Relaxed structures: amorphous Zn69Al19In12 oxide

A learned potential made each cell by melting and quenching, and DFT then relaxed it at 0 K.

A cell of the glass, with its volume free (Al9In5O53Zn32), relaxed in r2SCAN+rVV10:
99
Lattice="10.7017 0 0 0 10.7017 0 0 0 10.7017" pbc="T T T"
O 5.558 8.265 0.083
Zn 8.42 2.756 0.173
Al 0.779 3.678 0.153
Zn 3.974 7.034 0.236
O 9.811 4.059 0.305
O 8.258 8.799 0.49
Zn 5.058 10.055 0.587
O 9.105 0.962 0.765
Zn 2.934 1.706 0.833
O 2.659 8.392 0.766
O 6.804 3.468 0.987
O 4.435 5.253 0.988
Zn 9.162 5.665 0.993
O 1.599 0.313 1.203
Al 6.947 7.905 1.171
O 7.276 6.17 1.273
Zn 9.991 8.196 1.338
Zn 6.063 1.799 1.558
O 1.591 3.134 1.595
Al 6.075 4.899 1.649
Al 2.487 9.66 1.994
O 4.259 2.418 2.089
Zn 3.29 4.123 2.16
O 4.109 10.326 2.196
Zn 8.724 0.112 2.464
O 10.153 6.409 2.501
Zn 0.725 1.838 2.659
O 6.87 0.511 2.77
O 6.491 8.28 2.824
O 9.779 9.228 2.959
O 5.729 5.161 3.383
Zn 0.893 5.725 3.533
O 10.003 1.149 3.623
Zn 3.711 1.253 3.592
O 1.918 9.394 3.597
Zn 5.535 9.841 3.632
O 2.619 4.945 3.715
Zn 9.764 7.663 4.036
In 6.895 6.716 4.083
O 1.957 1.611 4.169
Zn 6.782 1.801 4.294
O 8.093 3.114 4.309
Zn 0.32 10.311 4.299
O 5.135 0.834 4.757
O 0.851 7.429 4.765
O 4.265 8.599 4.785
In 4.225 5.407 4.977
Al 2.449 8.378 5.008
O 8.661 6.402 5.107
Zn 9.083 4.455 5.201
O 0.362 4.652 5.212
Zn 9.279 1.802 5.323
In 1.976 3.259 5.384
O 4.006 3.567 5.814
O 7.036 8.782 5.776
O 5.747 6.476 5.916
O 2.843 6.724 6.093
Al 5.39 8.225 6.07
O 9.798 10.689 6.071
Zn 5.077 2.039 6.317
O 2.02 9.489 6.332
O 7.105 1.403 6.503
In 0.669 6.398 6.563
Zn 7.862 10.313 6.711
Zn 8.203 7.42 6.79
O 9.149 3.25 6.851
O 1.546 2.454 7.228
O 10.014 7.905 7.353
Zn 3.487 10.187 7.399
In 0.331 9.805 7.504
Al 7.735 2.579 7.673
O 4.734 8.664 7.656
O 4.104 1.271 7.778
Zn 3.442 7.101 7.893
Zn 10.677 3.302 8.035
O 6.261 3.481 8.132
O 0.29 5.227 8.203
Zn 6.181 5.369 8.323
O 7.362 6.835 8.44
O 7.743 9.611 8.543
Al 2.436 1.763 8.588
O 1.8 7.503 8.818
O 2.144 10.7 8.832
Zn 6.258 8.404 8.912
O 8.36 1.897 9.121
O 4.451 5.994 9.088
Zn 5.33 2.043 9.187
Zn 9.084 8.234 9.318
Al 0.792 6.25 9.541
O 10.522 9.722 9.555
O 0.858 2.333 9.683
O 3.489 2.608 9.86
Zn 1.705 9.127 9.947
Zn 7.948 0.142 10.037
Zn 3.59 4.52 9.951
Zn 0.066 0.698 10.529
O 5.983 0.769 10.486
O 1.753 5.1 10.471
O 10.2 6.999 10.469

A cell of the glass, with its volume free (Al8In6O52Zn31), relaxed in r2SCAN+rVV10:
97
Lattice="10.5854 0 0 0 10.5854 0 0 0 10.5854" pbc="T T T"
O 10.547 8.283 0.145
In 5.402 1.438 0.43
O 8.818 5.617 0.528
O 7.431 8.36 0.473
O 4.849 10.038 0.584
O 1.296 5.318 0.828
Zn 9.062 9.661 0.827
Zn 2.983 9.897 0.908
O 9.014 2.901 0.994
O 7.424 0.572 1.139
O 3.065 7.815 1.086
In 2.574 3.247 1.22
O 5.681 5.733 1.282
Zn 1.186 7.251 1.266
Zn 7.487 6.662 1.541
O 6.344 2.952 1.74
In 10.184 4.517 1.702
Zn 6.299 9.579 1.665
Al 7.859 2.016 2.02
O 3.714 1.712 2.067
Zn 4.042 6.659 2.292
Al 5.522 4.334 2.445
O 1.792 10.431 2.384
O 3.723 4.599 2.554
O 0.948 3.168 2.741
O 9.539 9.618 2.729
O 0.993 7.707 3.172
Al 2.819 0.948 3.35
O 8.134 7.204 3.3
Al 0.638 9.439 3.262
O 6.65 9.602 3.55
O 8.471 1.846 3.665
O 9.557 4.871 3.681
Al 8.26 8.897 3.713
Zn 2.344 4.09 3.899
O 6.221 4.737 3.96
Zn 9.992 2.953 4.073
O 4.328 7.41 4.052
Zn 0.021 6.454 4.212
Zn 7.926 5.532 4.434
O 3.761 0.009 4.495
O 2.721 2.313 4.626
Zn 5.09 9.196 4.595
O 0.973 10.046 4.876
O 1.602 5.416 5.009
Zn 7.65 0.834 5.077
Zn 5.472 6.1 5.051
Zn 2.824 6.866 5.176
O 8.639 9.491 5.359
Zn 4.373 1.665 5.564
O 10.344 3.186 5.976
O 7.15 6.559 6.011
O 6.12 1.174 6.089
O 10.149 6.823 6.112
Zn 2.695 9.886 6.087
Zn 1.627 2.478 6.224
In 10.372 10.544 6.428
O 4.221 5.921 6.473
O 7.575 3.707 6.642
O 4.656 9.273 6.572
Zn 0.498 4.969 6.659
O 2.283 7.987 6.733
In 8.416 8.014 6.839
O 8.822 1.141 7.038
O 1.697 0.76 7.149
Al 9.025 2.897 7.143
Al 0.706 7.525 7.313
O 4.154 2.569 7.371
Zn 4.311 7.6 7.424
Zn 3.639 4.49 7.542
O 1.803 3.832 7.628
Zn 7.195 5.37 7.594
Zn 5.785 10.448 7.563
Zn 6.153 2.696 7.668
O 10.37 8.945 7.796
O 7.34 9.336 8.2
O 0.552 6.235 8.493
O 8.078 6.867 8.663
In 2.715 1.774 8.845
O 9.397 3.331 8.791
Zn 8.088 0.485 8.891
O 6.282 1.202 8.991
O 6.487 4.28 9.064
O 5.312 7.584 9.065
O 3.422 5.474 9.337
Al 6.94 8.071 9.385
Zn 1.517 4.796 9.455
Zn 0.638 9.702 9.513
Zn 9.715 6.784 9.788
O 2.337 10.495 9.751
O 9.669 0.275 9.94
Zn 10.182 2.1 10.143
Zn 8.105 4.076 10.077
Zn 3.836 7.18 10.123
O 1.36 2.819 10.159
O 4.074 2.889 10.247
Zn 5.003 4.682 10.153

A cell of the glass, with its volume free (Al9In5O52Zn31), relaxed in r2SCAN+rVV10:
97
Lattice="10.571 0 0 0 10.571 0 0 0 10.571" pbc="T T T"
Zn 3.042 6.979 0.208
O 3.952 1.168 0.278
Zn 7.95 7.299 0.332
O 8.654 9.193 0.391
Zn 0.529 2.025 0.467
Zn 2.79 3.914 0.462
In 5.417 9.474 0.491
O 4.623 4.179 0.869
Al 0.254 6.108 0.862
Zn 1.768 9.192 0.874
Al 9.808 10.343 1.006
O 6.47 0.542 1.059
Zn 8.646 3.502 1.075
O 1.94 5.49 1.055
O 6.253 7.684 1.23
O 9.304 1.435 1.306
O 2.027 2.454 1.665
O 10.19 4.426 1.719
Al 3.52 1.444 1.937
O 2.936 7.834 2.109
Zn 7.645 1.303 2.405
O 10.488 6.96 2.422
O 0.121 9.729 2.401
O 7.343 3.275 2.528
Zn 5.415 3.897 2.52
O 2.938 10.51 2.727
Zn 0.953 3.474 2.978
Zn 1.953 6.48 2.983
Zn 6.146 7.11 3.043
O 4.538 2.201 3.18
Zn 9.885 5.432 3.422
Zn 9.632 8.433 3.374
Al 3.373 8.922 3.399
Zn 1.098 0.45 3.456
O 5.771 5.376 3.754
O 0.169 2.029 3.915
O 7.817 7.983 3.883
O 4.987 8.567 4.005
O 6.966 0.762 4.078
O 1.267 5.094 4.066
Zn 7.381 4.165 4.209
Al 5.57 1.718 4.549
Zn 6.656 9.521 4.517
O 2.397 8.239 4.733
O 8.751 5.277 4.893
O 6.137 3.176 5.413
O 10.078 8.614 5.399
O 1.505 0.105 5.455
Zn 5.32 5.028 5.745
Zn 4.241 7.615 5.665
O 4.84 0.733 5.788
Zn 0.372 1.83 5.762
Al 1.199 8.946 5.794
Zn 1.76 5.146 5.924
In 8.188 7.241 5.858
O 3.557 5.803 6.061
O 6.197 6.757 6.292
Zn 3.12 0.53 6.361
Zn 9.575 4.469 6.447
O 7.307 9.41 6.399
O 0.714 3.559 6.53
Zn 9.112 9.963 6.606
O 4.442 8.837 7.22
O 10.072 0.974 7.277
Zn 5.804 10.384 7.339
Zn 6.337 2.903 7.371
O 9.263 6.201 7.381
O 1.414 8.727 7.547
O 8.33 3.354 7.552
O 5.291 4.438 7.87
Zn 3.453 5.255 8.027
O 1.49 5.662 7.992
O 2.652 0.598 8.24
In 5.763 7.463 8.212
Al 9.19 2.064 8.408
O 9.44 9.033 8.369
O 5.392 1.525 8.498
Zn 1.138 3.785 8.457
Zn 3.085 9.133 8.543
Zn 0.671 10.426 8.527
In 0.116 7.245 8.595
Zn 8.451 5 8.926
O 8.147 0.875 9.121
O 6.449 9.265 9.149
Al 3.714 1.675 9.2
O 2.906 3.276 9.171
Al 8.154 9.712 9.35
O 7.075 6.356 9.373
O 4.245 6.457 9.369
O 10.367 2.855 9.461
In 5.695 4.873 9.906
Zn 6.614 1.726 10.139
O 7.406 3.568 10.148
O 9.489 6.107 10.257
O 3.509 8.996 10.381
O 0.641 0.051 10.478
O 1.04 7.585 10.466

A cell of the glass, with its volume free (Al8In6O52Zn31), relaxed in r2SCAN+rVV10:
97
Lattice="10.5759 0 0 0 10.5759 0 0 0 10.5759" pbc="T T T"
O 6.746 3.463 0.137
Al 10.047 3.843 0.205
O 1.196 3.449 0.268
O 6.459 8.244 0.552
Zn 1.134 6.381 0.676
Zn 8.486 8.861 0.721
Zn 5.011 2.49 0.756
O 9.902 5.495 0.846
O 4.176 6.59 0.834
O 1.34 8.361 1.059
Al 2.548 0.481 1.258
O 9.201 2.749 1.306
O 8.408 0.098 1.354
O 3.943 9.997 1.408
Zn 3.254 8.183 1.456
O 3.239 2.023 1.568
Zn 7.354 3.55 2.04
Zn 9.959 1.172 2.242
In 2.103 3.648 2.219
O 2.178 5.8 2.319
Al 9.039 5.996 2.304
O 1.191 0.376 2.41
Al 4.067 5.813 2.388
O 8.621 7.736 2.362
O 6.281 2.004 2.479
O 4.224 4.122 2.537
Zn 6.547 7.869 2.529
O 7.452 5.33 2.555
Zn 1.199 9.11 2.973
Zn 7.367 0.497 3.094
O 5.167 6.718 3.422
O 3.05 8.48 3.436
Zn 4.417 9.916 3.393
Zn 4.738 2.522 3.529
O 6.308 9.51 3.635
O 10.031 5.697 3.732
O 0.904 2.984 3.761
O 9.075 0.917 3.937
Zn 1.227 6.409 4.023
O 3.689 0.913 4.212
Zn 1.795 1.29 4.184
Zn 9.174 7.8 4.34
Zn 6.755 5.754 4.373
O 0.41 8.237 4.407
Zn 9.978 3.852 4.72
Zn 3.943 7.466 4.885
O 8.1 4.387 5.24
O 7.633 7.346 5.318
O 4.749 3.111 5.385
O 2.555 6.134 5.375
Al 9.694 0.714 5.536
O 0.875 0.41 5.631
In 6.839 9.34 5.785
O 6.569 0.807 5.935
Zn 4.677 1.201 5.878
Zn 3.817 4.688 5.951
O 5.617 5.542 6.032
Zn 6.503 3.702 6.073
O 4.862 8.406 6.254
Zn 0.424 8.91 6.271
O 9.075 9.8 6.274
Zn 9.016 5.734 6.377
O 9.398 2.142 6.504
O 0.085 4.46 6.639
O 10.332 7.166 6.931
Zn 1.888 0.721 7.285
Zn 7.645 1.59 7.334
In 1.447 5.981 7.305
In 6.35 6.906 7.363
O 3.848 0.648 7.528
Al 10.298 3.08 7.696
O 3.038 4.823 7.704
Zn 3.898 9.227 7.713
O 1.781 9.31 7.707
O 6.422 3.058 7.913
O 6.903 8.811 7.906
O 1.199 2.272 8.22
O 8.125 5.92 8.164
Zn 8.594 9.607 8.273
Zn 5.017 1.819 8.555
O 8.61 0.857 8.818
Zn 9.643 6.88 8.87
Zn 7.378 4.387 9.117
Zn 4.271 4.638 9.07
O 9.442 3.636 9.157
O 5.633 5.943 9.163
O 1.049 6.729 9.342
O 4.239 8.524 9.485
In 1.151 9 9.647
Al 2.067 2.312 9.748
O 3.752 2.908 9.675
O 9.595 8.676 9.695
O 5.806 0.991 10.144
O 1.901 0.546 10.203
Al 5.254 7.27 10.222
In 7.815 1.566 10.537
Zn 5.3 9.844 10.52

A cell of the glass, with its volume free (Al9In5O53Zn32), relaxed in r2SCAN+rVV10:
99
Lattice="10.6365 0 0 0 10.6365 0 0 0 10.6365" pbc="T T T"
Al 6.345 3.087 0.153
O 9.239 10.556 0.515
O 6.385 9.195 0.599
O 0.118 2.637 0.662
Zn 2.947 8.662 0.723
Al 10.417 9.253 0.657
O 6.079 1.545 1.145
O 9.383 7.951 1.218
O 3.598 10.394 1.233
Zn 7.435 0.141 1.342
Zn 8.241 5.906 1.343
O 6.654 4.266 1.531
O 4.102 7.287 1.519
Zn 2.333 6.116 1.69
O 1.23 9.146 1.679
O 3.438 4.482 1.875
O 9.687 4.962 2.131
Al 10.18 3.268 2.188
In 5.187 5.602 2.161
Zn 5.444 8.618 2.233
O 6.987 7.093 2.643
In 2.175 0.196 2.732
O 8.827 2.342 2.84
Zn 5.182 1.138 2.862
Zn 8.678 8.283 3.045
O 3.324 1.885 3.057
Al 2.702 3.53 3.14
O 8.181 10.185 3.189
Zn 7.247 3.443 3.296
O 0.934 3.457 3.278
Zn 1.183 8.19 3.395
O 1.787 6.344 3.477
O 5.327 9.98 3.527
O 0.364 0.783 3.588
Al 9.259 0.852 3.714
Zn 10.562 5.62 3.72
O 4.983 6.177 4.188
O 10.126 7.706 4.22
O 5.968 2.309 4.281
O 2.342 9.427 4.281
O 7.54 5.036 4.394
Al 6.686 6.572 4.361
Zn 6.783 9.809 4.714
O 3.051 3.954 4.817
Zn 1.06 2.185 4.851
Zn 3.215 5.911 4.894
Zn 4.18 2.494 5.284
O 7.232 7.942 5.29
O 8.889 1.11 5.389
O 10.342 5.379 5.663
O 2.52 1.203 5.878
Zn 6.886 1.803 5.911
Al 2.299 10.066 5.884
Zn 8.464 4.864 6.002
In 0.418 7.474 6.1
O 2.329 6.593 6.464
O 0.376 2.64 6.627
O 6.7 10.522 6.612
Al 9.472 1.839 6.841
O 0.818 9.476 6.774
O 5.065 2.189 6.995
O 8.121 2.986 7.028
O 3.512 9.472 7.006
Zn 7.109 8.516 7.122
Zn 4.833 0.193 7.273
In 0.729 4.714 7.34
O 7.788 5.535 7.631
Zn 3.779 7.26 7.633
Zn 2.073 2.003 7.699
O 0.158 6.717 8.071
O 5.625 7.812 8.136
Zn 4.967 3.647 8.176
Zn 10.047 9.637 8.181
O 9.38 0.825 8.283
O 4.293 5.454 8.468
O 8.452 8.623 8.527
O 1.968 3.72 8.645
Al 8.065 3.885 8.603
Zn 2.239 9.698 8.628
Zn 7.362 0.661 8.657
Zn 9 6.572 8.746
O 9.777 4.262 8.902
Zn 6.202 6.101 8.887
O 5.543 0.153 9.124
O 2.539 0.851 9.124
O 6.504 4.213 9.357
Zn 1.352 7.23 9.497
O 3.186 8.19 9.49
Zn 5.256 8.896 9.668
O 0.541 9.043 9.706
O 7.792 2.315 9.816
Zn 3.273 4.613 9.912
Zn 9.582 1.581 10.221
O 4.531 3.081 10.236
Zn 0.575 4.091 10.186
O 7.702 6.46 10.233
In 4.161 1.09 10.437
Zn 7.949 8.373 10.49
O 1.687 5.685 10.59

A cell of the glass, with its volume free (Al9In5O52Zn31), relaxed in r2SCAN+rVV10:
97
Lattice="10.5125 0 0 0 10.5125 0 0 0 10.5125" pbc="T T T"
O 2.335 5.609 0.01
O 2.187 0.229 0.079
Zn 9.289 4.989 0.113
Zn 3.455 4.057 0.442
In 1.014 1.967 0.581
O 7.427 4.273 0.593
Al 9.23 0.066 0.653
O 1.304 8.198 0.671
O 7.657 0.834 0.843
O 4.166 8.784 0.78
O 9.115 8.845 0.855
O 9.973 3.339 0.991
Al 2.534 9.352 1.03
O 5.027 1.407 1.08
Al 1.565 6.571 1.231
O 6.662 7.131 1.365
Zn 8.224 2.689 1.488
O 10.4 6.038 1.557
O 10.302 0.792 1.844
O 2.128 3.269 1.897
Zn 6.822 5.423 2.146
O 4.844 4.625 2.222
Zn 5.236 8.055 2.218
Zn 0.422 4.295 2.44
Zn 9.755 7.854 2.379
Zn 4.318 0.273 2.456
Zn 5.319 2.771 2.458
O 2.479 6.567 2.733
O 2.633 9.905 2.705
Zn 7.351 0.327 2.753
O 7.133 2.276 3.083
Zn 0.783 0.16 3.342
Al 3.896 5.655 3.305
O 5.837 9.705 3.301
O 7.961 4.75 3.608
Zn 2.719 2.693 3.659
O 0.474 8.802 3.664
O 8.595 7.276 3.829
O 4.371 1.709 3.882
O 4.896 6.999 3.882
Zn 2.38 8.375 3.934
O 8.429 10.04 4.118
Zn 7.141 8.437 4.292
O 0.135 4.609 4.35
Al 7.455 3.311 4.487
O 3.107 4.546 4.489
O 1.43 1.521 4.642
Al 9.127 5.761 4.604
Zn 5.316 0.32 5.01
Zn 9.759 8.755 5.134
Zn 0.096 2.768 5.282
O 8.74 2.544 5.384
In 1.6 5.735 5.511
Zn 8.294 0.741 5.6
O 6.153 3.425 5.622
O 3.861 9.742 5.618
O 10.325 6.88 5.681
O 2.532 7.555 5.674
Zn 4.318 3.894 5.895
Zn 2.751 0.768 5.982
In 4.652 7.707 5.989
O 8.534 5.247 6.209
O 6.697 8.115 6.174
O 6.536 0.539 6.542
Zn 6.681 5.069 6.711
O 4.895 5.678 6.651
O 9.326 9.95 6.739
O 3.61 2.347 6.903
O 0.142 2.582 7.303
O 2.232 5.086 7.411
Zn 2.205 8.602 7.404
Zn 5.41 1.756 7.604
Zn 9.102 3.742 7.639
In 9.41 6.676 7.567
O 1.942 0.09 7.741
In 7.404 9.411 7.659
Zn 10.503 0.632 7.791
Zn 1.958 3.23 7.776
O 3.918 7.796 8.151
O 0.727 7.714 8.324
O 7.481 4.514 8.379
Zn 4.075 5.812 8.434
O 8.408 7.93 8.794
O 10.064 5.149 8.88
Zn 1.35 5.936 8.944
O 4.53 0.449 9.026
Al 2.853 0.874 9.107
O 6.476 2.183 9.223
Zn 4.688 8.952 9.433
O 2.335 2.547 9.534
O 10.018 0.252 9.623
Al 6.47 3.9 9.633
O 4.819 4.505 9.627
O 6.565 9.648 9.635
Zn 10.451 8.733 9.752
Al 6.03 0.813 10.246
Zn 7.496 8.053 10.511
